Relaxed structures from a DFT study of the reaction SiH4(g) → SiH3* + H* (dissociative adsorption) at the two atoms of one dimer (bare Si and bare Si) on clean Si(001)-2×1, with one P atom in the nearest like top site that isn't bonded to the site

They can include metastable forms and reference structures, such as a clean host or a free molecule. Learned potentials proposed many of the starting structures, and made any amorphous part.

A slab (H36PSi112, net moment 1 μB), relaxed in r2SCAN+rVV10 with the first 64 atoms held:
149
Lattice="15.3748 0 0 0 15.3748 0 0 0 25" pbc="T T F"
H 1.922 0.789 6
H 5.766 0.789 6
H 9.609 0.789 6
H 13.453 0.789 6
H 1.922 3.055 6
H 5.766 3.055 6
H 9.609 3.055 6
H 13.453 3.055 6
H 1.922 4.633 6
H 5.766 4.633 6
H 9.609 4.633 6
H 13.453 4.633 6
H 1.922 6.899 6
H 5.766 6.899 6
H 9.609 6.899 6
H 13.453 6.899 6
H 1.922 8.476 6
H 5.766 8.476 6
H 9.609 8.476 6
H 13.453 8.476 6
H 1.922 10.742 6
H 5.766 10.742 6
H 9.609 10.742 6
H 13.453 10.742 6
H 1.922 12.32 6
H 5.766 12.32 6
H 9.609 12.32 6
H 13.453 12.32 6
H 1.922 14.586 6
H 5.766 14.586 6
H 9.609 14.586 6
H 13.453 14.586 6
Si 1.922 1.922 6.968
Si 5.766 1.922 6.968
Si 9.609 1.922 6.968
Si 13.453 1.922 6.968
Si 1.922 5.766 6.968
Si 5.766 5.766 6.968
Si 9.609 5.766 6.968
Si 13.453 5.766 6.968
Si 1.922 9.609 6.968
Si 5.766 9.609 6.968
Si 9.609 9.609 6.968
Si 13.453 9.609 6.968
Si 1.922 13.453 6.968
Si 5.766 13.453 6.968
Si 9.609 13.453 6.968
Si 13.453 13.453 6.968
Si 0 1.922 8.327
Si 3.844 1.922 8.327
Si 7.687 1.922 8.327
Si 11.531 1.922 8.327
Si 0 5.766 8.327
Si 3.844 5.766 8.327
Si 7.687 5.766 8.327
Si 11.531 5.766 8.327
Si 0 9.609 8.327
Si 3.844 9.609 8.327
Si 7.687 9.609 8.327
Si 11.531 9.609 8.327
Si 0 13.453 8.327
Si 3.844 13.453 8.327
Si 7.687 13.453 8.327
Si 11.531 13.453 8.327
Si 3.87 0.003 9.689
Si 7.631 0.001 9.685
Si 15.324 -0.001 9.681
Si 3.893 3.844 9.677
Si 7.647 3.844 9.667
Si 11.59 3.844 9.67
Si 15.363 3.844 9.682
Si 3.871 7.684 9.69
Si 7.634 7.686 9.688
Si 11.555 7.689 9.682
Si 15.324 7.688 9.682
Si 3.901 11.531 9.685
Si 7.672 11.531 9.692
Si 11.581 11.531 9.694
Si 15.353 11.531 9.692
Si 11.555 15.372 9.681
Si 9.62 3.845 10.897
Si 1.902 7.689 10.946
Si 9.596 7.704 10.946
Si 1.901 15.372 10.945
Si 9.593 15.355 10.941
Si 1.948 3.843 10.951
Si 1.948 11.532 10.95
Si 9.631 11.53 10.972
Si 5.775 3.843 11.13
Si 13.476 3.844 11.124
Si 13.433 7.701 11.133
Si 5.79 11.53 11.144
Si 13.433 15.361 11.132
Si 5.75 0.006 11.155
Si 5.751 7.681 11.156
Si 13.472 11.531 11.152
Si 9.572 1.929 12.205
Si 9.578 5.756 12.213
Si 1.929 1.918 12.27
Si 1.928 5.768 12.271
Si 1.917 9.608 12.274
Si 9.597 9.607 12.303
Si 1.918 13.455 12.275
Si 9.594 13.455 12.301
Si 13.491 1.922 12.517
Si 13.49 5.765 12.52
Si 5.77 1.942 12.558
Si 5.773 5.743 12.559
Si 5.759 9.609 12.555
Si 13.448 9.606 12.564
Si 5.757 13.452 12.554
Si 13.45 13.455 12.562
Si 11.425 1.879 13.699
Si 11.429 5.809 13.714
Si 0.118 1.809 13.805
Si 7.838 1.922 13.763
Si 3.738 2.024 13.809
Si 3.74 5.662 13.807
Si 7.84 5.764 13.766
Si 0.117 5.88 13.809
Si 0.104 9.503 13.806
Si 7.775 9.491 13.819
Si 3.732 9.717 13.804
Si 11.419 9.714 13.822
Si 3.731 13.348 13.807
Si 11.421 13.344 13.82
Si 0.105 13.562 13.807
Si 7.772 13.568 13.819
Si 2.856 -0.001 14.546
Si 0.986 3.844 14.525
Si 2.859 7.691 14.54
Si 0.981 11.532 14.537
Si 10.504 3.843 14.572
Si 10.473 7.734 14.584
Si 8.63 11.53 14.577
Si 10.464 15.325 14.559
P 8.289 3.84 15.013
Si 8.247 0.073 15.228
Si 8.247 7.612 15.232
Si 10.865 11.531 15.244
Si 3.201 3.844 15.254
Si 0.632 7.692 15.271
Si 3.204 11.532 15.261
Si 0.626 15.373 15.273
H 13.396 3.516 16.146
H 11.023 3.888 16.37
Si 12.263 3.297 17.072
H 11.966 1.869 17.292
H 12.39 4.073 18.323

A slab (H36PSi112, net moment 1 μB), relaxed in r2SCAN+rVV10 with the first 64 atoms held:
149
Lattice="15.3748 0 0 0 15.3748 0 0 0 25" pbc="T T F"
H 1.922 0.789 6
H 5.766 0.789 6
H 9.609 0.789 6
H 13.453 0.789 6
H 1.922 3.055 6
H 5.766 3.055 6
H 9.609 3.055 6
H 13.453 3.055 6
H 1.922 4.633 6
H 5.766 4.633 6
H 9.609 4.633 6
H 13.453 4.633 6
H 1.922 6.899 6
H 5.766 6.899 6
H 9.609 6.899 6
H 13.453 6.899 6
H 1.922 8.476 6
H 5.766 8.476 6
H 9.609 8.476 6
H 13.453 8.476 6
H 1.922 10.742 6
H 5.766 10.742 6
H 9.609 10.742 6
H 13.453 10.742 6
H 1.922 12.32 6
H 5.766 12.32 6
H 9.609 12.32 6
H 13.453 12.32 6
H 1.922 14.586 6
H 5.766 14.586 6
H 9.609 14.586 6
H 13.453 14.586 6
Si 1.922 1.922 6.968
Si 5.766 1.922 6.968
Si 9.609 1.922 6.968
Si 13.453 1.922 6.968
Si 1.922 5.766 6.968
Si 5.766 5.766 6.968
Si 9.609 5.766 6.968
Si 13.453 5.766 6.968
Si 1.922 9.609 6.968
Si 5.766 9.609 6.968
Si 9.609 9.609 6.968
Si 13.453 9.609 6.968
Si 1.922 13.453 6.968
Si 5.766 13.453 6.968
Si 9.609 13.453 6.968
Si 13.453 13.453 6.968
Si 0 1.922 8.327
Si 3.844 1.922 8.327
Si 7.687 1.922 8.327
Si 11.531 1.922 8.327
Si 0 5.766 8.327
Si 3.844 5.766 8.327
Si 7.687 5.766 8.327
Si 11.531 5.766 8.327
Si 0 9.609 8.327
Si 3.844 9.609 8.327
Si 7.687 9.609 8.327
Si 11.531 9.609 8.327
Si 0 13.453 8.327
Si 3.844 13.453 8.327
Si 7.687 13.453 8.327
Si 11.531 13.453 8.327
Si 3.87 0.002 9.691
Si 7.631 0 9.686
Si 15.313 -0.001 9.683
Si 3.904 3.844 9.679
Si 7.665 3.843 9.677
Si 11.594 3.845 9.675
Si 15.359 3.844 9.688
Si 3.869 7.685 9.689
Si 7.625 7.687 9.68
Si 11.548 7.69 9.681
Si 15.314 7.688 9.681
Si 3.906 11.53 9.683
Si 7.67 11.533 9.683
Si 11.587 11.53 9.687
Si 15.353 11.53 9.69
Si 11.547 15.373 9.685
Si 1.894 0.001 10.939
Si 1.954 3.845 10.946
Si 9.637 3.848 10.921
Si 1.894 7.686 10.937
Si 9.581 7.698 10.934
Si 1.951 11.529 10.943
Si 9.631 11.533 10.948
Si 9.586 15.37 10.951
Si 5.787 3.842 11.132
Si 13.475 3.846 11.139
Si 13.425 7.692 11.137
Si 5.795 11.531 11.139
Si 13.424 15.37 11.141
Si 5.751 0.009 11.156
Si 5.748 7.677 11.151
Si 13.473 11.528 11.151
Si 9.589 1.933 12.239
Si 9.576 5.767 12.224
Si 1.925 1.92 12.271
Si 1.926 5.771 12.273
Si 1.92 9.604 12.269
Si 9.593 9.613 12.266
Si 1.919 13.454 12.267
Si 9.606 13.451 12.283
Si 13.46 1.924 12.543
Si 13.456 5.769 12.543
Si 5.777 9.608 12.545
Si 5.767 13.452 12.55
Si 5.785 1.941 12.564
Si 5.794 5.745 12.556
Si 13.44 9.601 12.562
Si 13.444 13.452 12.561
Si 11.386 5.756 13.732
Si 0.107 1.81 13.806
Si 3.746 2.031 13.805
Si 7.846 1.95 13.78
Si 11.41 1.952 13.762
Si 3.758 5.651 13.797
Si 7.848 5.761 13.779
Si 0.108 5.876 13.807
Si 0.105 9.497 13.807
Si 7.788 9.459 13.816
Si 3.748 9.721 13.792
Si 11.387 9.699 13.786
Si 3.738 13.349 13.8
Si 11.417 13.329 13.824
Si 0.103 13.56 13.804
Si 7.787 13.557 13.812
Si 2.858 0.004 14.539
Si 0.986 3.842 14.535
Si 2.895 7.685 14.528
Si 0.988 11.53 14.533
Si 8.663 11.505 14.548
Si 10.494 15.34 14.547
Si 10.52 7.711 14.691
Si 10.585 3.858 14.878
P 8.29 3.853 15.027
Si 8.281 0.063 15.195
Si 3.207 3.846 15.255
Si 8.218 7.608 15.28
Si 0.671 7.687 15.261
Si 3.213 11.531 15.253
Si 10.89 11.503 15.253
Si 0.63 15.372 15.267
H 13.241 6.447 16.306
H 13.256 8.928 16.256
H 11.183 7.696 16.402
Si 12.678 7.703 16.835
H 12.627 7.729 18.313

A slab (H36PSi112, net moment 1 μB), relaxed in r2SCAN+rVV10 with the first 64 atoms held:
149
Lattice="15.3748 0 0 0 15.3748 0 0 0 25" pbc="T T F"
H 1.922 0.789 6
H 5.766 0.789 6
H 9.609 0.789 6
H 13.453 0.789 6
H 1.922 3.055 6
H 5.766 3.055 6
H 9.609 3.055 6
H 13.453 3.055 6
H 1.922 4.633 6
H 5.766 4.633 6
H 9.609 4.633 6
H 13.453 4.633 6
H 1.922 6.899 6
H 5.766 6.899 6
H 9.609 6.899 6
H 13.453 6.899 6
H 1.922 8.476 6
H 5.766 8.476 6
H 9.609 8.476 6
H 13.453 8.476 6
H 1.922 10.742 6
H 5.766 10.742 6
H 9.609 10.742 6
H 13.453 10.742 6
H 1.922 12.32 6
H 5.766 12.32 6
H 9.609 12.32 6
H 13.453 12.32 6
H 1.922 14.586 6
H 5.766 14.586 6
H 9.609 14.586 6
H 13.453 14.586 6
Si 1.922 1.922 6.968
Si 5.766 1.922 6.968
Si 9.609 1.922 6.968
Si 13.453 1.922 6.968
Si 1.922 5.766 6.968
Si 5.766 5.766 6.968
Si 9.609 5.766 6.968
Si 13.453 5.766 6.968
Si 1.922 9.609 6.968
Si 5.766 9.609 6.968
Si 9.609 9.609 6.968
Si 13.453 9.609 6.968
Si 1.922 13.453 6.968
Si 5.766 13.453 6.968
Si 9.609 13.453 6.968
Si 13.453 13.453 6.968
Si 0 1.922 8.327
Si 3.844 1.922 8.327
Si 7.687 1.922 8.327
Si 11.531 1.922 8.327
Si 0 5.766 8.327
Si 3.844 5.766 8.327
Si 7.687 5.766 8.327
Si 11.531 5.766 8.327
Si 0 9.609 8.327
Si 3.844 9.609 8.327
Si 7.687 9.609 8.327
Si 11.531 9.609 8.327
Si 0 13.453 8.327
Si 3.844 13.453 8.327
Si 7.687 13.453 8.327
Si 11.531 13.453 8.327
Si 3.871 0.003 9.69
Si 7.633 0.002 9.686
Si 15.322 -0.001 9.681
Si 3.895 3.843 9.676
Si 7.649 3.843 9.667
Si 11.589 3.844 9.672
Si 15.361 3.844 9.684
Si 3.871 7.685 9.69
Si 7.634 7.686 9.687
Si 11.554 7.689 9.682
Si 15.321 7.688 9.681
Si 3.904 11.531 9.683
Si 7.673 11.531 9.691
Si 11.58 11.531 9.695
Si 15.352 11.531 9.692
Si 11.555 15.373 9.681
Si 1.949 3.843 10.948
Si 9.62 3.843 10.903
Si 1.9 7.688 10.943
Si 9.596 7.704 10.946
Si 1.95 11.531 10.945
Si 1.9 15.373 10.943
Si 9.595 15.358 10.943
Si 9.629 11.531 10.974
Si 5.777 3.843 11.129
Si 13.474 3.844 11.128
Si 13.432 7.7 11.134
Si 5.791 11.531 11.142
Si 13.432 15.363 11.134
Si 5.751 0.006 11.154
Si 5.751 7.682 11.155
Si 13.47 11.53 11.153
Si 9.578 1.928 12.213
Si 9.577 5.758 12.214
Si 1.928 1.919 12.27
Si 1.927 5.768 12.269
Si 1.919 9.608 12.271
Si 9.598 9.607 12.303
Si 1.92 13.453 12.272
Si 9.596 13.456 12.301
Si 13.487 1.921 12.524
Si 13.486 5.767 12.525
Si 5.774 1.942 12.557
Si 5.774 5.744 12.556
Si 5.763 9.61 12.554
Si 13.446 9.605 12.565
Si 5.764 13.452 12.553
Si 13.447 13.457 12.564
Si 11.426 1.878 13.717
Si 11.424 5.812 13.717
Si 0.117 1.807 13.809
Si 7.839 1.917 13.764
Si 3.741 2.028 13.807
Si 3.742 5.66 13.806
Si 7.839 5.77 13.764
Si 0.117 5.881 13.809
Si 0.106 9.501 13.805
Si 7.776 9.489 13.821
Si 3.735 9.717 13.802
Si 11.416 9.71 13.821
Si 3.736 13.346 13.803
Si 11.417 13.351 13.82
Si 0.106 13.561 13.805
Si 7.776 13.572 13.82
Si 2.861 -0.001 14.541
Si 0.986 3.843 14.532
Si 2.86 7.69 14.539
Si 0.986 11.531 14.535
Si 10.519 3.845 14.595
Si 10.478 7.731 14.6
Si 8.631 11.53 14.572
Si 10.471 15.331 14.585
P 8.29 3.843 14.995
Si 8.244 0.073 15.239
Si 8.245 7.613 15.239
Si 10.863 11.532 15.237
Si 3.204 3.845 15.255
Si 0.635 7.693 15.271
Si 3.209 11.531 15.259
Si 0.634 15.369 15.271
H 11.159 3.863 16.303
Si 10.555 3.761 17.731
H 9.794 2.499 17.764
H 9.738 4.973 17.914
H 11.756 3.734 18.597
